Relaxed crystal structures

Na2Hg3In (P-6m2), relaxed in r2SCAN+rVV10:
{"group": "P-6m2", "cell": {"a": 5.022, "c": 6.476}, "sites": [["Na", "2g", 0, 0, 0.2462], ["Hg", "1c", "1/3", "2/3", 0], ["Hg", "1e", "2/3", "1/3", 0], ["Hg", "1d", "1/3", "2/3", 0.5], ["In", "1f", "2/3", "1/3", 0.5]]}

SrHg2In (Cmcm), relaxed in r2SCAN+rVV10:
{"group": "Cmcm", "cell": {"a": 7.283, "b": 11.516, "c": 5.088}, "sites": [["Sr", "4c", 0, 0.356, 0.25], ["In", "4c", 0, 0.8464, 0.25], ["Hg", "8g", 0.2211, 0.0933, 0.25]]}

SrHg2In (Cmcm), relaxed in r2SCAN+rVV10:
{"group": "Cmcm", "cell": {"a": 4.801, "b": 11.766, "c": 7.468}, "sites": [["Sr", "4c", 0, 0.0802, 0.25], ["Hg", "8f", 0, 0.3778, 0.0514], ["In", "4c", 0, 0.789, 0.25]]}

SrHg2In (Fm-3m), relaxed in r2SCAN+rVV10:
{"group": "Fm-3m", "cell": {"a": 7.456}, "sites": [["Sr", "4a", 0, 0, 0], ["In", "4b", 0.5, 0.5, 0.5], ["Hg", "8c", 0.25, 0.25, 0.25]]}

Na2HgIn (F-43m), relaxed in r2SCAN+rVV10:
{"group": "F-43m", "cell": {"a": 7.184}, "sites": [["In", "4a", 0, 0, 0], ["Hg", "4c", 0.25, 0.25, 0.25], ["Na", "4b", 0.5, 0.5, 0.5], ["Na", "4d", 0.75, 0.75, 0.75]]}

CaHg2In (Fm-3m), relaxed in r2SCAN+rVV10:
{"group": "Fm-3m", "cell": {"a": 7.246}, "sites": [["Ca", "4a", 0, 0, 0], ["In", "4b", 0.5, 0.5, 0.5], ["Hg", "8c", 0.25, 0.25, 0.25]]}

Ca2Hg5In (Amm2), relaxed in r2SCAN+rVV10:
{"group": "Amm2", "cell": {"a": 5.045, "b": 6.823, "c": 11.188}, "sites": [["Ca", "2a", 0, 0, 0.34], ["Ca", "2b", 0.5, 0, 0.6409], ["In", "2a", 0, 0, 0.8343], ["Hg", "2b", 0.5, 0, 0.1595], ["Hg", "4d", 0, 0.235, 0.0827], ["Hg", "4e", 0.5, 0.2352, 0.9023]]}

Ca2Hg5In (Pmmn), relaxed in r2SCAN+rVV10:
{"group": "Pmmn", "origin": 2, "cell": {"a": 5.025, "b": 6.831, "c": 11.224}, "sites": [["Ca", "2a", 0.25, 0.25, 0.897], ["Ca", "2b", 0.25, 0.75, 0.4019], ["In", "2b", 0.25, 0.75, 0.9079], ["Hg", "2a", 0.25, 0.25, 0.4199], ["Hg", "4e", 0.25, 0.9821, 0.6617], ["Hg", "4e", 0.25, 0.486, 0.1572]]}

Ca2Hg5In (Pmmn), relaxed in r2SCAN:
{"group": "Pmmn", "origin": 2, "cell": {"a": 5.222, "b": 6.979, "c": 10.718}, "sites": [["Ca", "2a", 0.25, 0.25, 0.1552], ["Ca", "2a", 0.25, 0.25, 0.6504], ["In", "2b", 0.25, 0.75, 0.1372], ["Hg", "2b", 0.25, 0.75, 0.6526], ["Hg", "4e", 0.25, 0.0029, 0.8981], ["Hg", "4e", 0.25, -0.0024, 0.4021]]}

Ba2Hg5In (Pmmn), relaxed in r2SCAN:
{"group": "Pmmn", "origin": 2, "cell": {"a": 5.194, "b": 7.456, "c": 12.743}, "sites": [["Ba", "2a", 0.25, 0.25, 0.9101], ["Ba", "2b", 0.25, 0.75, 0.4176], ["In", "2b", 0.25, 0.75, 0.8851], ["Hg", "2a", 0.25, 0.25, 0.3927], ["Hg", "4e", 0.25, 0.9719, 0.6755], ["Hg", "4e", 0.25, 0.4666, 0.1704]]}

Sr2Hg5In (Pmmn), relaxed in r2SCAN:
{"group": "Pmmn", "origin": 2, "cell": {"a": 5.146, "b": 7.177, "c": 11.901}, "sites": [["Sr", "2a", 0.25, 0.25, 0.9018], ["Sr", "2b", 0.25, 0.75, 0.4073], ["In", "2b", 0.25, 0.75, 0.8983], ["Hg", "2a", 0.25, 0.25, 0.4082], ["Hg", "4e", 0.25, 0.975, 0.6678], ["Hg", "4e", 0.25, 0.4762, 0.1605]]}

Ba2Hg5In (Pmmn), relaxed in r2SCAN:
{"group": "Pmmn", "origin": 2, "cell": {"a": 5.12, "b": 7.424, "c": 12.821}, "sites": [["Ba", "2a", 0.25, 0.25, 0.1845], ["Ba", "2a", 0.25, 0.25, 0.6858], ["In", "2b", 0.25, 0.75, 0.1017], ["Hg", "2b", 0.25, 0.75, 0.6235], ["Hg", "4e", 0.25, 1.0147, 0.9204], ["Hg", "4e", 0.25, 1.0094, 0.4266]]}

Ni6HgIn (P-6m2), relaxed in r2SCAN+rVV10:
{"group": "P-6m2", "cell": {"a": 5.278, "c": 4.18}, "sites": [["In", "1c", "1/3", "2/3", 0], ["Hg", "1f", "2/3", "1/3", 0.5], ["Ni", "3j", 0.8448, 0.1552, 0], ["Ni", "3k", 0.1556, 0.8444, 0.5]]}

Ni6InTe (P-6m2), relaxed in r2SCAN+rVV10:
{"group": "P-6m2", "cell": {"a": 5.232, "c": 4.206}, "sites": [["In", "1c", "1/3", "2/3", 0], ["Te", "1f", "2/3", "1/3", 0.5], ["Ni", "3j", 0.8385, 0.1615, 0], ["Ni", "3k", 0.1586, 0.8414, 0.5]]}

Ni3HgIn2 (P6/mmm), relaxed in r2SCAN:
{"group": "P6/mmm", "cell": {"a": 5.247, "c": 4.301}, "sites": [["Hg", "1a", 0, 0, 0], ["In", "2d", "1/3", "2/3", 0.5], ["Ni", "3f", 0.5, 0, 0]]}

YbHg2In (Fm-3m), relaxed in r2SCAN+rVV10:
{"group": "Fm-3m", "cell": {"a": 7.165}, "sites": [["Yb", "4a", 0, 0, 0], ["In", "4b", 0.5, 0.5, 0.5], ["Hg", "8c", 0.25, 0.25, 0.25]]}
